Relaxed structures from a DFT study of these cases:
- Mn on Mo's site in MoSi2 (I4/mmm)
- Mn on Si's site in MoSi2 (I4/mmm)

They can include metastable forms and reference structures, such as a clean host or a free molecule. Learned potentials proposed many of the starting structures, and made any amorphous part.

A periodic cell (MnMo74Si150, net moment 1 μB), relaxed in r2SCAN:
225
Lattice="-16.0086 0 0 0 16.0086 0 -8.0043 8.0043 -11.7282" pbc="T T T"
Si -22.439 9.578 -10.464
Si -9.578 9.578 -10.464
Si -22.439 22.439 -10.464
Si -9.578 22.439 -10.464
Si -19.211 9.607 -10.439
Si -16.009 9.605 -10.44
Si -12.807 9.607 -10.439
Si -22.41 12.807 -10.439
Si -19.213 12.805 -10.441
Si -16.009 12.807 -10.44
Si -12.805 12.805 -10.441
Si -9.607 12.807 -10.439
Si -22.412 16.009 -10.44
Si -19.21 16.009 -10.44
Si -16.009 16.009 -10.44
Si -12.807 16.009 -10.44
Si -9.605 16.009 -10.44
Si -22.41 19.211 -10.439
Si -19.213 19.213 -10.441
Si -16.009 19.21 -10.44
Si -12.805 19.213 -10.441
Si -9.607 19.211 -10.439
Si -19.211 22.41 -10.439
Si -16.009 22.412 -10.44
Si -12.807 22.41 -10.439
Si -20.811 8.004 -9.116
Si -17.61 8.004 -9.107
Si -14.407 8.004 -9.107
Si -11.207 8.004 -9.116
Si -8.004 8.004 -9.134
Si -20.817 11.2 -9.111
Si -17.61 11.206 -9.107
Si -14.408 11.206 -9.107
Si -11.2 11.2 -9.111
Si -8.004 11.207 -9.116
Si -20.811 14.408 -9.107
Si -17.61 14.407 -9.106
Si -14.407 14.407 -9.106
Si -11.206 14.408 -9.107
Si -8.004 14.407 -9.107
Si -20.811 17.61 -9.107
Si -17.61 17.61 -9.106
Si -14.407 17.61 -9.106
Si -11.206 17.61 -9.107
Si -8.004 17.61 -9.107
Si -20.817 20.817 -9.111
Si -17.61 20.811 -9.107
Si -14.408 20.811 -9.107
Si -11.2 20.817 -9.111
Si -8.004 20.811 -9.116
Mo -19.211 6.403 -7.819
Mo -16.009 6.403 -7.819
Mo -12.806 6.403 -7.819
Mo -9.598 6.41 -7.833
Mo -6.41 6.41 -7.833
Mo -19.211 9.605 -7.819
Mo -16.009 9.605 -7.819
Mo -12.806 9.605 -7.819
Mo -9.598 9.598 -7.833
Mo -6.41 9.598 -7.833
Mo -19.211 12.806 -7.819
Mo -16.009 12.808 -7.816
Mo -12.806 12.806 -7.819
Mo -9.605 12.806 -7.819
Mo -6.403 12.806 -7.819
Mo -19.209 16.009 -7.816
Mo -16.009 16.009 -7.815
Mo -12.808 16.009 -7.816
Mo -9.605 16.009 -7.819
Mo -6.403 16.009 -7.819
Mo -19.211 19.211 -7.819
Mo -16.009 19.209 -7.816
Mo -12.806 19.211 -7.819
Mo -9.605 19.211 -7.819
Mo -6.403 19.211 -7.819
Si -17.61 4.802 -6.53
Si -14.407 4.802 -6.53
Si -11.205 4.804 -6.534
Si -8.004 4.804 -6.535
Si -4.804 4.804 -6.534
Si -17.61 8.004 -6.531
Si -14.407 8.004 -6.531
Si -11.205 8.004 -6.535
Si -8.004 8.004 -6.536
Si -4.804 8.004 -6.535
Si -17.61 11.206 -6.53
Si -14.407 11.206 -6.53
Si -11.205 11.205 -6.534
Si -8.004 11.205 -6.535
Si -4.804 11.205 -6.534
Si -17.609 14.408 -6.527
Si -14.408 14.408 -6.527
Si -11.206 14.407 -6.53
Si -8.004 14.407 -6.531
Si -4.802 14.407 -6.53
Si -17.609 17.609 -6.527
Si -14.408 17.609 -6.527
Si -11.206 17.61 -6.53
Si -8.004 17.61 -6.531
Si -4.802 17.61 -6.53
Si -19.211 6.403 -5.198
Si -16.009 6.403 -5.197
Si -12.807 6.403 -5.198
Si -9.605 6.404 -5.201
Si -6.404 6.404 -5.201
Si -19.211 9.606 -5.198
Si -16.009 9.606 -5.197
Si -12.807 9.606 -5.198
Si -9.605 9.605 -5.201
Si -6.404 9.605 -5.201
Si -19.209 12.808 -5.194
Si -16.009 12.808 -5.193
Si -12.808 12.808 -5.194
Si -9.606 12.807 -5.198
Si -6.403 12.807 -5.198
Si -19.209 16.009 -5.193
Si -16.009 16.009 -5.192
Si -12.808 16.009 -5.193
Si -9.606 16.009 -5.197
Si -6.403 16.009 -5.197
Si -19.209 19.209 -5.194
Si -16.009 19.209 -5.193
Si -12.808 19.209 -5.194
Si -9.606 19.211 -5.198
Si -6.403 19.211 -5.198
Mo -17.609 4.802 -3.909
Mo -14.408 4.802 -3.909
Mo -11.207 4.802 -3.909
Mo -8.004 4.804 -3.912
Mo -4.802 4.802 -3.909
Mo -17.61 8.004 -3.909
Mo -14.408 8.004 -3.909
Mo -11.205 8.004 -3.912
Mo -8.004 8.004 -3.913
Mo -4.804 8.004 -3.912
Mo -17.609 11.207 -3.909
Mo -14.408 11.207 -3.909
Mo -11.207 11.207 -3.909
Mo -8.004 11.205 -3.912
Mo -4.802 11.207 -3.909
Mo -17.603 14.414 -3.896
Mo -14.414 14.414 -3.896
Mo -11.207 14.408 -3.909
Mo -8.004 14.408 -3.909
Mo -4.802 14.408 -3.909
Mo -17.603 17.603 -3.896
Mo -14.414 17.603 -3.896
Mo -11.207 17.609 -3.909
Mo -8.004 17.61 -3.909
Mo -4.802 17.609 -3.909
Si -16.009 3.202 -2.613
Si -12.813 3.195 -2.617
Si -9.605 3.202 -2.622
Si -6.403 3.202 -2.622
Si -3.195 3.195 -2.617
Si -16.009 6.403 -2.622
Si -12.807 6.403 -2.622
Si -9.605 6.403 -2.622
Si -6.403 6.403 -2.622
Si -3.202 6.403 -2.622
Si -16.009 9.606 -2.622
Si -12.807 9.605 -2.622
Si -9.605 9.605 -2.622
Si -6.403 9.605 -2.622
Si -3.202 9.605 -2.622
Si -16.009 12.806 -2.613
Si -12.813 12.813 -2.617
Si -9.605 12.807 -2.622
Si -6.403 12.807 -2.622
Si -3.195 12.813 -2.617
Si -16.009 16.009 -2.594
Si -12.806 16.009 -2.613
Si -9.606 16.009 -2.622
Si -6.403 16.009 -2.622
Si -3.202 16.009 -2.613
Si -14.435 1.574 -1.264
Si -11.206 1.603 -1.289
Si -8.004 1.601 -1.288
Si -4.802 1.603 -1.289
Si -1.574 1.574 -1.264
Si -14.406 4.802 -1.289
Si -11.208 4.8 -1.287
Si -8.004 4.803 -1.288
Si -4.8 4.8 -1.287
Si -1.603 4.802 -1.289
Si -14.408 8.004 -1.288
Si -11.206 8.004 -1.288
Si -8.004 8.004 -1.288
Si -4.803 8.004 -1.288
Si -1.601 8.004 -1.288
Si -14.406 11.206 -1.289
Si -11.208 11.208 -1.287
Si -8.004 11.206 -1.288
Si -4.8 11.208 -1.287
Si -1.603 11.206 -1.289
Si -14.435 14.435 -1.264
Si -11.206 14.406 -1.289
Si -8.004 14.408 -1.288
Si -4.802 14.406 -1.289
Si -1.574 14.435 -1.264
Mo -12.802 0 0
Mo -9.607 0 0
Mo -6.401 0 0
Mo -3.207 0 0
Mn 0 0 0
Mo -12.812 3.196 0
Mo -9.605 3.202 0
Mo -6.404 3.202 0
Mo -3.196 3.196 0
Mo 0 3.207 0
Mo -12.807 6.404 0
Mo -9.605 6.403 0
Mo -6.403 6.403 0
Mo -3.202 6.404 0
Mo 0 6.401 0
Mo -12.807 9.605 0
Mo -9.605 9.605 0
Mo -6.403 9.605 0
Mo -3.202 9.605 0
Mo 0 9.607 0
Mo -12.812 12.812 0
Mo -9.605 12.807 0
Mo -6.404 12.807 0
Mo -3.196 12.812 0
Mo 0 12.802 0

A periodic cell (MnMo75Si149, net moment 4.7 μB), relaxed in r2SCAN:
225
Lattice="-16.0086 0 0 0 16.0086 0 -8.0043 8.0043 -11.7282" pbc="T T T"
Mo -23.971 8.046 -11.689
Mo -20.805 8.004 -11.727
Mo -14.414 8.004 -11.727
Mo -11.248 8.046 -11.689
Mo -11.205 11.213 -11.727
Mo -8.005 11.213 -11.727
Mo -11.205 17.603 -11.727
Mo -8.005 17.603 -11.727
Mo -23.971 20.769 -11.689
Mo -20.805 20.812 -11.727
Mo -14.414 20.812 -11.727
Mo -11.248 20.769 -11.689
Si -9.605 22.412 -10.487
Si -22.412 9.605 -10.434
Si -19.212 9.603 -10.44
Si -16.007 9.603 -10.44
Si -12.807 9.605 -10.434
Si -9.605 9.607 -10.431
Si -22.414 12.805 -10.44
Si -19.211 12.806 -10.442
Si -16.008 12.806 -10.442
Si -12.805 12.805 -10.44
Si -9.605 12.805 -10.439
Si -22.414 16.011 -10.44
Si -19.211 16.009 -10.442
Si -16.008 16.009 -10.442
Si -12.805 16.011 -10.44
Si -9.605 16.01 -10.439
Si -22.412 19.21 -10.434
Si -19.212 19.212 -10.44
Si -16.007 19.212 -10.44
Si -12.807 19.21 -10.434
Si -9.605 19.209 -10.431
Si -22.41 22.412 -10.431
Si -19.212 22.412 -10.439
Si -16.007 22.412 -10.439
Si -12.808 22.412 -10.431
Si -20.812 8.004 -9.105
Si -17.609 8.004 -9.107
Si -14.407 8.004 -9.105
Si -11.204 8.003 -9.106
Si -8.006 8.003 -9.106
Si -20.811 11.206 -9.108
Si -17.609 11.205 -9.109
Si -14.408 11.206 -9.108
Si -11.206 11.205 -9.105
Si -8.004 11.205 -9.105
Si -20.813 14.408 -9.109
Si -17.609 14.408 -9.11
Si -14.406 14.408 -9.109
Si -11.206 14.408 -9.107
Si -8.005 14.408 -9.107
Si -20.811 17.609 -9.108
Si -17.609 17.611 -9.109
Si -14.408 17.609 -9.108
Si -11.206 17.61 -9.105
Si -8.004 17.61 -9.105
Si -20.812 20.811 -9.105
Si -17.609 20.812 -9.107
Si -14.407 20.811 -9.105
Si -11.204 20.813 -9.106
Si -8.006 20.813 -9.106
Mo -19.209 6.403 -7.817
Mo -16.01 6.403 -7.817
Mo -12.81 6.403 -7.809
Mo -9.605 6.403 -7.824
Mo -6.4 6.403 -7.809
Mo -19.21 9.604 -7.82
Mo -16.009 9.604 -7.82
Mo -12.811 9.609 -7.812
Mo -9.605 9.609 -7.809
Mo -6.4 9.609 -7.812
Mo -19.213 12.804 -7.828
Mo -16.006 12.804 -7.828
Mo -12.806 12.807 -7.82
Mo -9.605 12.808 -7.817
Mo -6.404 12.807 -7.82
Mo -19.213 16.011 -7.828
Mo -16.006 16.011 -7.828
Mo -12.806 16.008 -7.82
Mo -9.605 16.008 -7.817
Mo -6.404 16.008 -7.82
Mo -19.21 19.211 -7.82
Mo -16.009 19.211 -7.82
Mo -12.811 19.207 -7.812
Mo -9.605 19.207 -7.809
Mo -6.4 19.207 -7.812
Si -17.609 4.802 -6.529
Si -14.408 4.802 -6.528
Si -11.207 4.802 -6.53
Si -8.003 4.802 -6.53
Si -4.802 4.802 -6.528
Si -17.609 8.005 -6.529
Si -14.408 8.005 -6.528
Si -11.207 8.005 -6.53
Si -8.003 8.005 -6.53
Si -4.802 8.005 -6.528
Si -17.609 11.206 -6.533
Si -14.408 11.207 -6.531
Si -11.206 11.206 -6.528
Si -8.004 11.206 -6.528
Si -4.802 11.207 -6.531
Si -17.609 14.408 -6.542
Si -14.408 14.408 -6.533
Si -11.206 14.408 -6.529
Si -8.004 14.408 -6.529
Si -4.802 14.408 -6.533
Si -17.609 17.609 -6.533
Si -14.408 17.609 -6.531
Si -11.206 17.609 -6.528
Si -8.004 17.609 -6.528
Si -4.802 17.609 -6.531
Si -19.209 6.403 -5.196
Si -16.01 6.403 -5.196
Si -12.808 6.403 -5.196
Si -9.605 6.403 -5.199
Si -6.402 6.403 -5.196
Si -19.209 9.605 -5.198
Si -16.01 9.605 -5.198
Si -12.809 9.607 -5.196
Si -9.605 9.607 -5.196
Si -6.401 9.607 -5.196
Si -19.211 12.806 -5.206
Si -16.008 12.806 -5.206
Si -12.807 12.808 -5.198
Si -9.605 12.808 -5.196
Si -6.404 12.808 -5.198
Si -19.211 16.009 -5.206
Si -16.008 16.009 -5.206
Si -12.807 16.008 -5.198
Si -9.605 16.008 -5.196
Si -6.404 16.008 -5.198
Si -19.209 19.211 -5.198
Si -16.01 19.211 -5.198
Si -12.809 19.208 -5.196
Si -9.605 19.209 -5.196
Si -6.401 19.208 -5.196
Mo -17.609 14.408 -3.988
Mo -17.609 4.805 -3.909
Mo -14.408 4.802 -3.908
Mo -11.206 4.803 -3.908
Mo -8.004 4.803 -3.908
Mo -4.802 4.802 -3.908
Mo -17.609 8.002 -3.909
Mo -14.408 8.005 -3.908
Mo -11.206 8.004 -3.908
Mo -8.004 8.004 -3.908
Mo -4.802 8.005 -3.908
Mo -17.609 11.193 -3.919
Mo -14.409 11.207 -3.91
Mo -11.206 11.207 -3.908
Mo -8.004 11.207 -3.908
Mo -4.801 11.207 -3.91
Mo -14.395 14.408 -3.919
Mo -11.203 14.408 -3.909
Mo -8.007 14.408 -3.909
Mo -4.815 14.408 -3.919
Mo -17.609 17.622 -3.919
Mo -14.409 17.608 -3.91
Mo -11.206 17.609 -3.908
Mo -8.004 17.609 -3.908
Mo -4.801 17.608 -3.91
Si -16.014 3.195 -2.618
Si -12.809 3.2 -2.621
Si -9.605 3.2 -2.62
Si -6.402 3.2 -2.621
Si -3.196 3.195 -2.618
Si -16.01 6.403 -2.619
Si -12.809 6.403 -2.62
Si -9.605 6.403 -2.621
Si -6.402 6.403 -2.62
Si -3.2 6.403 -2.619
Si -16.014 9.611 -2.618
Si -12.809 9.607 -2.621
Si -9.605 9.607 -2.62
Si -6.402 9.607 -2.621
Si -3.196 9.611 -2.618
Si -16.029 12.828 -2.623
Si -12.813 12.813 -2.618
Si -9.605 12.809 -2.619
Si -6.397 12.813 -2.618
Si -3.181 12.828 -2.623
Si -16.029 15.988 -2.623
Si -12.813 16.003 -2.618
Si -9.605 16.007 -2.619
Si -6.397 16.003 -2.618
Si -3.181 15.988 -2.623
Si -14.409 1.6 -1.29
Si -11.208 1.598 -1.288
Si -8.002 1.598 -1.288
Si -4.802 1.6 -1.29
Si -1.601 1.563 -1.283
Si -14.411 4.8 -1.288
Si -11.207 4.802 -1.289
Si -8.003 4.802 -1.289
Si -4.8 4.8 -1.288
Si -1.601 4.799 -1.287
Si -14.411 8.007 -1.288
Si -11.207 8.005 -1.289
Si -8.003 8.005 -1.289
Si -4.8 8.007 -1.288
Si -1.601 8.008 -1.287
Si -14.409 11.207 -1.29
Si -11.208 11.209 -1.288
Si -8.002 11.209 -1.288
Si -4.802 11.207 -1.29
Si -1.601 11.244 -1.283
Si -14.446 14.408 -1.283
Si -11.21 14.408 -1.287
Si -8 14.408 -1.287
Si -4.765 14.408 -1.283
Mn -1.601 14.408 -1.325
Mo -9.605 0 0.001
Mo -12.805 3.203 0
Mo -9.605 3.201 -0.001
Mo -6.405 3.203 0
Mo -12.808 6.403 -0.001
Mo -9.605 6.403 -0.003
Mo -6.403 6.403 -0.001
Mo -3.202 6.403 0.001
Mo 0 6.403 0.001
Mo -12.805 9.604 0
Mo -9.605 9.606 -0.001
Mo -6.405 9.604 0
Mo -9.605 12.807 0.001
